Relaxed structures from a DFT study of interstitial H in amorphous In-Ga-Zn oxide (In:Ga:Zn = 1:1:4)

They can include metastable forms and reference structures, such as a clean host or a free molecule. Learned potentials proposed many of the starting structures, and made any amorphous part.

A periodic cell (Ga12HIn12O84Zn48, charge -1), relaxed in r2SCAN:
157
Lattice="12.4607 0 0 0 12.4607 0 0 0 12.4607" pbc="T T T"
O 2.005 2.363 0.017
Zn 3.846 3.153 0.048
Zn 2.307 0.492 0.126
O 7.731 8.654 0.098
O 2.562 10 0.116
Zn 5.867 12.156 0.065
Zn 1.287 5.626 0.319
O 7.841 11.656 0.281
Zn 7.601 5.669 0.382
In 2.454 8.017 0.426
O 11.459 1.504 0.599
Zn 6.956 2.644 0.596
O 3.244 4.912 0.712
O 4.135 0.15 0.783
Ga 4.519 6.142 1.149
O 0.618 7.415 1.124
In 0.166 3.038 1.27
Ga 11.807 12.358 1.375
O 5.286 2.902 1.497
O 10.14 9.203 1.533
O 5.425 10.005 1.538
Zn 3.674 10.875 1.493
O 8.537 1.85 1.552
O 1.181 12.023 1.571
O 10.588 3.965 1.651
Ga 10.504 5.845 1.686
O 6.126 5.694 1.784
O 8.748 6.382 1.82
Zn 8.417 8.335 1.878
Zn 8.139 0.072 2.086
O 3.512 7.311 2.237
Zn 4.687 1.205 2.34
O 1.008 4.65 2.329
Zn 2.824 3.937 2.442
Zn 4.995 8.563 2.794
O 3.048 2.052 2.907
O 6.215 0.244 3.121
In 9.35 2.982 3.116
Zn 0.502 7.668 3.054
O 11.31 11.989 3.082
Zn 5.787 3.912 3.228
Zn 7.377 6.199 3.204
O 7.057 8.579 3.223
Ga 1.315 11.034 3.194
O 0.229 9.583 3.34
O 3.083 10.485 3.252
Zn 6.667 10.635 3.261
O 11.26 6.449 3.359
In 10.585 10.045 3.422
O 8.604 11.175 3.448
O 0.162 2.386 3.495
O 7.696 4.185 3.567
O 4.018 4.773 3.691
Ga 1.796 1.724 4.155
In 12.367 4.684 4.157
Ga 3.421 6.477 4.16
Zn 11.549 0.924 4.38
O 1.589 6.721 4.376
O 4.82 7.605 4.463
O 1.422 12.393 4.545
O 9.591 1.428 4.579
O 10.413 4.03 4.718
Zn 5.911 1.172 4.856
O 8.118 6.705 4.919
Zn 3.956 11.026 4.851
Zn 10.121 7.063 4.982
O 5.838 10.283 5.054
Zn 8.65 12.244 5.102
O 5.635 3.046 5.165
O 10.55 8.941 5.231
Zn 8.573 4.835 5.263
In 6.567 8.262 5.355
Zn 3.824 3.776 5.558
O 2.257 2.636 5.677
O 4.414 0.262 5.82
O 3.425 5.701 6.128
O 0.428 4.84 6.223
O 7.184 0.506 6.308
O 11.961 1.31 6.258
Zn 1.57 6.41 6.349
O 2.694 10.509 6.255
In 10.151 2.538 6.39
Ga 1.44 11.869 6.362
Zn 5.895 11.532 6.566
O 8.466 3.68 6.743
O 12.377 10.972 6.658
O 9.392 11.394 6.717
O 10.049 6.343 6.849
Zn 12.2 9.095 6.756
Zn 9.408 9.487 6.819
O 6.399 5.556 7.077
O 7.734 8.495 7.119
In 6.488 3.42 7.154
O 4.939 8.028 7.221
In 0.861 2.753 7.253
Ga 4.726 6.214 7.322
Zn 3.823 1.224 7.428
Zn 8.107 6.426 7.473
O 1.335 7.994 7.495
Zn 11.077 12.173 7.509
O 4.375 3.177 7.638
Zn 11.484 5.273 7.58
In 3.292 9.204 7.636
O 1.894 0.641 7.712
Zn 8.299 0.116 7.934
O 11.403 3.4 7.97
O 9.812 1.297 8.13
O 10.796 8.918 8.127
O 5.251 10.539 8.106
Zn 6.344 8.866 8.428
Zn 10.256 7.236 8.833
O 1.836 3.513 9.012
O 3.996 5.824 8.991
O 4.978 0.832 9.068
Ga 3.58 4.019 9.121
O 6.988 3.221 9.221
O 11.931 6.286 9.32
Zn 0.912 0.164 9.352
O 8.624 6.359 9.411
O 11.62 11.656 9.397
Ga 10.605 2.396 9.456
Ga 5.728 11.667 9.477
O 7.545 11.819 9.516
In 1.075 7.641 9.677
O 3.009 8.9 9.664
Zn 11.038 9.892 9.824
O 12.298 1.707 10.049
Ga 5.749 2.201 10.092
Zn 8.236 4.451 10.182
O 6.121 8.218 10.167
Zn 4.193 7.201 10.339
O 10.113 3.896 10.422
O 4.36 3.291 10.646
Zn 3.195 10.519 10.748
Zn 1.112 3.003 10.763
Zn 8.137 7.666 10.842
O 9.674 1.383 10.943
O 0.08 9.002 10.95
O 9.754 8.998 10.948
O 1.866 11.938 10.902
Zn 11.321 5.294 10.95
Zn 8.151 0.321 11.101
Zn 11.242 0.272 11.083
O 5.11 10.93 11.076
O 2.144 6.723 11.201
H 7.109 6.266 11.446
O 6.459 1.346 11.573
O 0.227 4.282 11.932
Zn 0.713 10.588 11.902
O 8.052 3.915 12.147
In 5.846 9.147 12.068
O 4.524 7.493 12.273
Zn 9.722 2.793 12.396
O 10.757 6.424 12.426
Zn 11.28 8.271 12.4
Zn 9.131 10.154 12.422
O 11.376 11.269 12.398

A periodic cell (Ga12HIn12O84Zn48, charge -1), relaxed in HSE06:
157
Lattice="12.4607 0 0 0 12.4607 0 0 0 12.4607" pbc="T T T"
O 2 2.361 0.025
Zn 3.836 3.161 0.042
Zn 5.852 12.157 0.048
Zn 2.305 0.487 0.133
O 7.706 8.647 0.085
O 2.559 9.982 0.115
Zn 1.288 5.63 0.326
O 7.828 11.681 0.281
Zn 7.62 5.66 0.384
In 2.484 8.008 0.437
O 11.455 1.523 0.629
Zn 6.953 2.649 0.597
O 3.243 4.912 0.725
O 4.128 0.13 0.789
Ga 4.529 6.128 1.147
O 0.691 7.379 1.154
In 0.167 3.048 1.273
Ga 11.818 12.369 1.373
O 5.281 2.903 1.497
O 10.117 9.232 1.517
O 5.421 9.983 1.522
Zn 3.674 10.85 1.502
O 8.536 1.864 1.567
O 1.183 12.034 1.581
O 10.599 3.977 1.687
Ga 10.529 5.853 1.701
O 6.14 5.7 1.771
O 8.771 6.385 1.82
Zn 8.416 8.325 1.856
Zn 8.124 0.087 2.091
O 3.562 7.314 2.236
Zn 4.673 1.203 2.328
O 1.001 4.626 2.365
Zn 2.823 3.939 2.458
Zn 5.072 8.519 2.779
O 3.049 2.056 2.933
O 6.207 0.254 3.127
In 9.346 2.985 3.122
Zn 0.535 7.673 3.066
O 11.312 11.989 3.073
Zn 5.779 3.896 3.24
Zn 7.399 6.168 3.198
O 7.096 8.615 3.226
Ga 1.3 11.042 3.196
O 0.214 9.593 3.322
O 3.061 10.502 3.256
Zn 6.671 10.654 3.276
O 11.283 6.436 3.375
In 10.582 10.054 3.401
O 8.61 11.194 3.447
O 0.159 2.379 3.509
O 7.692 4.173 3.567
O 4.024 4.773 3.693
Ga 1.79 1.721 4.166
In 12.33 4.639 4.153
Ga 3.463 6.483 4.162
Zn 11.541 0.924 4.38
O 1.666 6.811 4.393
O 4.921 7.529 4.444
O 9.592 1.437 4.581
O 1.415 12.393 4.555
O 10.396 4.018 4.726
Zn 5.908 1.165 4.882
O 8.131 6.695 4.911
Zn 3.938 11.009 4.858
Zn 10.127 7.071 4.982
O 5.819 10.262 5.043
Zn 8.659 12.248 5.107
O 5.634 3.041 5.183
O 10.524 8.955 5.2
Zn 8.562 4.822 5.268
In 6.609 8.267 5.332
Zn 3.82 3.77 5.561
O 2.244 2.637 5.685
O 4.406 0.25 5.827
O 3.439 5.692 6.13
O 0.423 4.855 6.187
O 7.18 0.469 6.304
O 11.95 1.311 6.264
Zn 1.586 6.411 6.323
O 2.693 10.509 6.283
In 10.144 2.535 6.396
Ga 1.443 11.869 6.366
Zn 5.877 11.509 6.555
O 8.448 3.653 6.732
O 12.388 10.971 6.664
O 9.401 11.402 6.723
O 10.054 6.34 6.849
Zn 12.212 9.104 6.782
Zn 9.413 9.494 6.802
O 6.401 5.567 7.086
O 7.723 8.504 7.102
In 6.478 3.445 7.165
O 4.901 8.03 7.223
In 0.856 2.741 7.251
Ga 4.727 6.218 7.321
Zn 3.822 1.212 7.439
Zn 8.107 6.445 7.474
O 1.33 7.982 7.513
Zn 11.08 12.181 7.502
O 4.38 3.168 7.646
Zn 11.5 5.267 7.569
In 3.262 9.186 7.643
O 1.886 0.64 7.713
Zn 8.303 0.123 7.929
O 11.413 3.395 7.953
O 9.806 1.316 8.134
O 10.787 8.921 8.12
O 5.251 10.545 8.114
Zn 6.312 8.867 8.408
Zn 10.271 7.223 8.809
O 1.834 3.503 9.002
O 4.002 5.812 8.984
O 4.972 0.826 9.08
Ga 3.574 4.015 9.111
O 6.968 3.231 9.223
O 11.938 6.286 9.322
Zn 0.913 0.164 9.361
O 8.63 6.375 9.4
O 11.618 11.665 9.389
Ga 10.608 2.404 9.455
Ga 5.733 11.669 9.477
O 7.542 11.841 9.517
In 1.066 7.64 9.691
O 2.992 8.908 9.66
Zn 11.028 9.901 9.809
O 12.295 1.711 10.049
Ga 5.734 2.206 10.086
Zn 8.231 4.455 10.189
O 6.117 8.225 10.158
Zn 4.166 7.189 10.337
O 10.112 3.907 10.397
O 4.346 3.291 10.638
Zn 1.109 3.003 10.766
Zn 8.098 7.682 10.806
Zn 3.199 10.518 10.755
O 9.679 1.388 10.947
O 0.058 8.998 10.936
O 9.73 9.033 10.948
O 1.868 11.931 10.905
Zn 11.319 5.289 10.959
Zn 11.24 0.273 11.072
Zn 8.136 0.352 11.097
O 5.117 10.92 11.07
O 2.152 6.741 11.197
H 7.124 6.243 11.428
O 6.442 1.358 11.57
O 0.233 4.283 11.942
Zn 0.717 10.572 11.895
In 5.828 9.133 12.058
O 8.068 3.906 12.152
O 4.531 7.473 12.265
Zn 11.185 8.303 12.339
Zn 9.72 2.771 12.416
O 10.802 6.432 12.448
Zn 9.069 10.164 12.421
O 11.409 11.293 12.391

A periodic cell (Ga12HIn12O84Zn48, charge -1), relaxed in r2SCAN:
157
Lattice="12.4607 0 0 0 12.4607 0 0 0 12.4607" pbc="T T T"
O 1.942 2.287 0.023
O 10.867 6.43 0.024
O 7.369 7.757 0.002
Zn 11.309 8.281 0
O 11.335 11.323 0
Zn 3.755 3.016 0.081
O 2.486 10.111 0.139
Zn 9.446 10.463 0.1
Zn 5.911 11.936 0.091
Zn 2.314 0.42 0.197
In 2.479 8.115 0.273
O 7.966 11.687 0.311
Zn 1.282 5.648 0.438
Zn 7.519 5.816 0.375
Zn 6.921 2.721 0.545
O 11.452 1.508 0.593
O 4.157 0.115 0.786
O 3.127 4.777 0.775
Ga 4.623 5.784 1
O 0.747 7.441 1.158
In 0.171 3.031 1.263
O 5.609 10.049 1.302
Ga 11.805 12.409 1.444
O 8.508 1.954 1.508
O 5.255 2.942 1.48
Zn 3.802 10.775 1.469
O 10.588 3.963 1.639
O 3.923 7.388 1.574
Zn 8.389 8.293 1.596
O 10.101 9.209 1.556
O 1.153 12.082 1.642
Ga 10.56 5.846 1.731
O 6.156 5.612 1.928
O 8.827 6.371 1.866
Zn 8.131 0.167 2.094
Zn 4.695 1.208 2.292
O 0.967 4.641 2.381
Zn 5.33 8.365 2.442
Zn 2.781 3.923 2.538
O 3.055 2.035 2.933
O 6.239 0.282 3.091
In 9.36 2.987 3.123
Zn 0.582 7.697 3.081
O 7.178 8.635 3.102
O 11.23 12.001 3.106
Zn 7.493 6.118 3.219
O 3.103 10.5 3.202
Zn 6.68 10.655 3.157
Ga 1.343 11.014 3.184
Zn 5.805 3.915 3.254
O 0.204 9.601 3.335
O 11.334 6.455 3.405
O 8.597 11.22 3.441
O 0.143 2.354 3.492
In 10.547 10.047 3.451
O 7.72 4.136 3.663
O 4.019 4.76 3.728
Ga 1.781 1.686 4.152
In 12.346 4.62 4.183
O 4.925 7.603 4.241
O 1.779 6.837 4.345
Zn 11.544 0.898 4.416
Ga 3.57 6.433 4.356
O 9.589 1.448 4.589
O 1.363 12.371 4.555
O 10.405 4.035 4.747
Zn 5.892 1.185 4.824
Zn 3.985 10.983 4.806
O 8.16 6.706 4.919
Zn 10.152 7.073 4.992
O 5.88 10.304 4.985
Zn 8.638 12.262 5.093
O 5.634 3.051 5.185
In 6.626 8.298 5.206
Zn 8.585 4.837 5.331
O 10.567 8.954 5.277
Zn 3.817 3.721 5.597
O 2.203 2.657 5.655
O 4.396 0.259 5.776
O 0.452 4.888 6.201
O 3.473 5.713 6.172
O 2.672 10.481 6.16
O 7.175 0.548 6.283
O 11.945 1.305 6.284
Zn 1.571 6.463 6.295
In 10.148 2.543 6.405
Ga 1.436 11.839 6.364
Zn 5.903 11.553 6.509
O 9.386 11.43 6.723
O 8.477 3.694 6.818
Zn 12.152 9.098 6.783
Zn 9.388 9.527 6.841
O 12.385 10.974 6.795
O 10.054 6.347 6.88
O 7.734 8.489 6.991
O 6.403 5.55 7.146
In 6.488 3.399 7.17
O 4.899 8.038 7.241
In 0.86 2.709 7.275
Zn 3.844 1.151 7.445
Ga 4.743 6.226 7.412
O 1.277 7.995 7.443
Zn 8.085 6.486 7.473
O 4.362 3.139 7.621
Zn 11.537 5.289 7.574
In 3.266 9.269 7.631
Zn 11.054 12.186 7.573
O 1.892 0.621 7.712
Zn 8.278 0.188 7.91
O 11.416 3.426 7.966
O 5.204 10.59 8.028
O 9.814 1.331 8.153
O 10.73 8.936 8.202
Zn 6.342 8.931 8.291
Zn 10.258 7.183 8.798
O 1.837 3.465 9.025
O 3.959 5.769 9.019
O 4.964 0.806 9.072
Ga 3.579 3.951 9.11
O 6.952 3.204 9.245
Zn 0.864 0.169 9.346
O 11.952 6.314 9.331
Ga 10.589 2.45 9.468
O 8.577 6.405 9.464
Ga 5.751 11.617 9.465
O 11.552 11.695 9.492
O 7.531 11.983 9.502
In 1.066 7.726 9.638
O 2.691 9.179 9.572
Zn 11.019 9.91 9.878
O 12.271 1.748 10.035
O 6.886 9.029 10.038
Ga 5.753 2.124 10.124
Zn 8.222 4.473 10.112
O 10.109 3.969 10.429
Zn 4.089 6.903 10.603
O 4.378 3.281 10.676
Zn 8.336 7.965 10.708
Zn 1.105 2.994 10.783
Zn 3.159 10.638 10.754
O 1.775 12.012 10.931
O 9.641 1.494 10.978
Zn 11.373 5.323 10.971
O 0.063 8.994 11.007
O 5.053 10.957 11.026
Zn 8.143 0.374 11.123
Zn 11.231 0.393 11.157
O 2.173 6.734 11.168
O 9.812 9.135 11.194
H 5.175 4.785 11.31
O 6.436 1.319 11.643
O 5.342 5.676 11.692
In 5.611 8.827 11.693
Zn 0.659 10.636 11.867
O 0.272 4.31 11.952
O 7.936 4.115 12.084
Zn 9.658 2.943 12.385

A periodic cell (Ga12HIn12O84Zn48, charge -1), relaxed in HSE06:
157
Lattice="12.4607 0 0 0 12.4607 0 0 0 12.4607" pbc="T T T"
O 1.942 2.289 0.037
O 10.911 6.431 0.041
Zn 3.752 3.025 0.079
O 2.482 10.093 0.142
Zn 9.447 10.49 0.1
Zn 5.903 11.933 0.086
Zn 2.307 0.42 0.205
In 2.506 8.106 0.275
O 7.96 11.706 0.311
Zn 7.518 5.818 0.378
Zn 6.92 2.728 0.541
Zn 1.287 5.644 0.45
O 11.463 1.516 0.609
O 4.151 0.109 0.789
O 3.131 4.778 0.791
Ga 4.632 5.776 1.004
O 0.811 7.421 1.181
In 0.172 3.035 1.267
O 5.608 10.053 1.316
Ga 11.809 12.412 1.445
O 8.51 1.971 1.515
O 5.255 2.945 1.482
O 10.088 9.225 1.547
Zn 3.797 10.767 1.471
O 3.953 7.386 1.559
Zn 8.388 8.288 1.581
O 1.147 12.071 1.643
O 10.595 3.966 1.66
Ga 10.576 5.847 1.739
O 6.165 5.61 1.925
O 8.844 6.373 1.851
Zn 8.115 0.183 2.094
Zn 4.687 1.211 2.284
O 0.963 4.619 2.404
Zn 5.354 8.355 2.438
Zn 2.785 3.926 2.554
O 3.059 2.04 2.961
O 6.238 0.302 3.096
In 9.358 2.988 3.127
Zn 0.611 7.702 3.086
O 7.2 8.64 3.095
O 11.231 11.997 3.101
Zn 7.522 6.1 3.207
O 3.09 10.508 3.202
Zn 6.681 10.666 3.153
Ga 1.334 11.015 3.186
Zn 5.803 3.915 3.261
O 0.194 9.605 3.329
O 11.347 6.441 3.41
In 10.547 10.051 3.435
O 8.6 11.228 3.435
O 0.145 2.347 3.5
O 7.723 4.13 3.658
O 4.025 4.767 3.735
Ga 1.779 1.685 4.165
In 12.323 4.595 4.18
O 4.978 7.577 4.245
Zn 11.54 0.9 4.413
Ga 3.603 6.439 4.371
O 1.839 6.906 4.356
O 9.592 1.455 4.587
O 1.364 12.37 4.56
O 10.398 4.022 4.748
Zn 5.893 1.183 4.848
Zn 3.974 10.963 4.811
O 8.173 6.696 4.913
Zn 10.16 7.075 4.995
O 5.874 10.287 4.971
Zn 8.643 12.263 5.091
O 5.636 3.053 5.2
In 6.669 8.304 5.169
Zn 8.582 4.825 5.329
O 10.551 8.962 5.252
Zn 3.813 3.717 5.602
O 2.188 2.658 5.668
O 4.392 0.248 5.78
O 0.445 4.915 6.167
O 3.485 5.708 6.175
O 2.673 10.478 6.18
O 7.174 0.514 6.277
O 11.935 1.303 6.289
Zn 1.583 6.473 6.273
In 10.145 2.54 6.406
Ga 1.438 11.835 6.364
Zn 5.891 11.533 6.495
O 9.39 11.433 6.724
O 8.463 3.67 6.803
Zn 12.157 9.104 6.801
Zn 9.391 9.529 6.827
O 12.393 10.973 6.796
O 10.055 6.34 6.882
O 7.719 8.498 6.969
In 6.479 3.427 7.176
O 6.4 5.563 7.158
In 0.857 2.681 7.283
O 4.851 8.032 7.291
Ga 4.737 6.225 7.422
Zn 3.846 1.135 7.453
Zn 8.083 6.504 7.476
O 1.271 7.985 7.457
O 4.369 3.128 7.626
Zn 11.555 5.284 7.565
In 3.239 9.264 7.645
Zn 11.054 12.188 7.565
O 1.885 0.612 7.713
Zn 8.282 0.192 7.905
O 11.428 3.419 7.949
O 5.2 10.597 8.031
O 9.81 1.347 8.151
O 10.721 8.937 8.195
Zn 6.325 8.94 8.27
Zn 10.273 7.174 8.783
O 1.839 3.44 9.02
O 3.957 5.744 9.018
O 4.96 0.8 9.081
Ga 3.575 3.934 9.104
O 6.94 3.209 9.239
O 11.961 6.316 9.332
Zn 0.865 0.157 9.357
Ga 10.593 2.451 9.463
O 8.582 6.421 9.46
Ga 5.754 11.614 9.465
O 11.547 11.703 9.486
O 7.525 11.998 9.498
O 2.634 9.22 9.562
In 1.058 7.735 9.65
Zn 11.008 9.918 9.866
O 12.27 1.749 10.03
O 6.86 9.033 10.023
Ga 5.748 2.124 10.116
Zn 8.225 4.473 10.11
O 10.114 3.972 10.409
Zn 4.088 6.872 10.603
O 4.372 3.274 10.671
Zn 8.311 7.985 10.691
Zn 1.104 2.986 10.789
Zn 3.159 10.636 10.768
O 1.766 12.007 10.946
O 9.646 1.498 10.98
Zn 11.381 5.318 10.974
O 0.036 8.994 11.002
O 5.055 10.956 11.024
Zn 8.133 0.394 11.118
Zn 11.235 0.401 11.154
O 2.173 6.755 11.162
O 9.785 9.159 11.183
H 5.16 4.766 11.311
O 6.429 1.332 11.638
O 5.331 5.651 11.695
In 5.602 8.821 11.676
Zn 0.658 10.622 11.871
O 0.279 4.306 11.961
O 7.946 4.121 12.08
Zn 9.653 2.937 12.392
Zn 11.247 8.294 12.422
O 7.359 7.758 12.45
O 11.336 11.338 12.459
